Relaxed structures: Ge/Si0.03125Ge0.84375Sn0.125 on Si0.03125Ge0.96875(001)

Each layer is strained to the substrate's lattice, and an alloy is one quasirandom cell.

Bulk Si0.03125Ge0.84375Sn0.125, strained in its (001) plane (27 Ge, 1 Si and 4 Sn atoms), relaxed in r2SCAN+rVV10:
32
Lattice="7.9804 0 0 0 7.9804 0 0 0 11.6901" pbc="T T T"
Ge 3.955 4.017 0.723
Ge 3.969 7.948 0.707
Ge 0.016 0.061 0.835
Ge 0.03 3.929 0.854
Ge 2.03 0.011 2.211
Ge 5.947 0.028 2.185
Ge 2.032 3.981 2.207
Ge 5.947 3.966 2.185
Ge 2.015 2.015 3.648
Ge 2.078 5.97 3.555
Ge 5.898 5.988 3.575
Ge 5.963 1.998 3.67
Ge 0.017 2.022 5.1
Ge 3.972 2.012 5.087
Sn 0.026 5.974 5.072
Ge 3.957 5.967 5.059
Ge 3.893 0.001 6.444
Ge 3.968 3.987 6.529
Ge 0.117 0.079 6.56
Ge 0.012 3.931 6.644
Ge 2.045 0.031 8.037
Ge 2.028 3.964 8.049
Ge 5.942 4.027 7.973
Sn 5.957 7.923 7.959
Ge 2.102 5.989 9.439
Ge 2.022 1.996 9.532
Ge 5.858 5.892 9.511
Sn 5.987 2.066 9.616
Sn 0.007 5.972 10.969
Si 3.964 5.967 10.962
Ge 0.117 2.008 11.079
Ge 3.894 2.004 11.064

A superlattice of the two layers (90 Ge, 1 Si and 5 Sn atoms), relaxed in r2SCAN:
96
Lattice="7.9804 0 0 0 7.9804 0 0 0 34.505" pbc="T T T"
Ge 7.97 0.095 0.737
Ge 7.974 3.892 0.727
Ge 3.999 3.993 0.66
Ge 4.003 7.974 0.669
Ge 2.011 0.018 2.108
Ge 5.97 0.022 2.129
Ge 2.011 3.971 2.104
Ge 5.97 3.966 2.119
Ge 2.022 1.995 3.548
Ge 1.989 5.984 3.51
Ge 5.99 5.982 3.518
Ge 5.958 1.996 3.563
Ge 0.003 1.995 4.943
Ge 0.001 5.984 4.943
Ge 3.987 5.984 4.936
Ge 3.986 1.996 4.992
Ge 0 0 6.365
Ge 0 3.99 6.366
Ge 3.986 4.003 6.38
Ge 3.987 7.968 6.379
Ge 1.99 3.995 7.792
Ge 5.986 3.995 7.791
Ge 1.99 7.976 7.792
Ge 5.986 7.977 7.791
Ge 1.993 1.996 9.207
Ge 5.983 1.996 9.209
Ge 1.99 5.985 9.212
Ge 5.985 5.985 9.213
Ge 3.986 1.997 10.63
Ge 7.979 1.997 10.629
Ge 3.986 5.986 10.629
Ge 7.979 5.986 10.628
Ge 3.984 0 12.048
Ge 7.979 3.996 12.047
Ge 0 7.978 12.043
Ge 3.985 3.993 12.052
Ge 1.988 3.997 13.474
Ge 5.986 3.998 13.466
Ge 1.988 7.978 13.47
Ge 5.986 7.977 13.455
Ge 1.981 1.996 14.883
Ge 5.994 1.991 14.862
Ge 1.994 5.99 14.903
Ge 5.981 5.993 14.888
Ge 3.999 1.992 16.261
Ge 7.966 1.993 16.311
Ge 3.995 5.993 16.323
Ge 7.97 5.993 16.317
Ge 3.994 0.037 17.717
Ge 7.97 0.004 17.747
Ge 4.009 3.959 17.695
Ge 7.961 3.991 17.727
Ge 2.006 0.033 19.142
Ge 2.009 3.961 19.087
Ge 5.967 0.022 19.17
Ge 5.969 3.977 19.166
Ge 2.081 5.959 20.454
Ge 1.978 2.028 20.586
Ge 5.997 2.001 20.634
Ge 5.896 5.989 20.556
Ge 3.966 2.018 22.007
Sn 0.048 5.971 22.014
Ge 3.938 5.964 22.005
Ge 0.021 2.027 22.083
Ge 3.888 0.009 23.381
Ge 0.127 0.07 23.517
Ge 3.963 3.982 23.475
Ge 0.016 3.943 23.608
Ge 5.939 4.027 24.926
Sn 5.955 7.92 24.907
Ge 2.052 0.032 24.993
Ge 2.032 3.964 25.005
Ge 2.107 5.988 26.391
Ge 2.025 1.997 26.486
Ge 5.855 5.889 26.468
Sn 5.991 2.065 26.576
Sn 0.012 5.967 27.924
Si 3.96 5.962 27.918
Ge 0.128 2.012 28.042
Ge 3.89 2.007 28.023
Ge 3.968 7.943 29.344
Ge 3.942 4.02 29.38
Ge 0.024 0.058 29.479
Ge 0.05 3.932 29.519
Ge 5.946 0.027 30.811
Ge 5.946 3.96 30.814
Ge 2.04 3.989 30.912
Ge 2.038 7.976 30.86
Ge 5.904 5.985 32.188
Ge 2.03 1.98 32.318
Ge 5.952 1.993 32.292
Ge 2.083 5.996 32.271
Ge 7.975 1.988 33.713
Ge 4.015 5.989 33.728
Sn 7.961 5.988 33.742
Ge 3.998 1.988 33.762
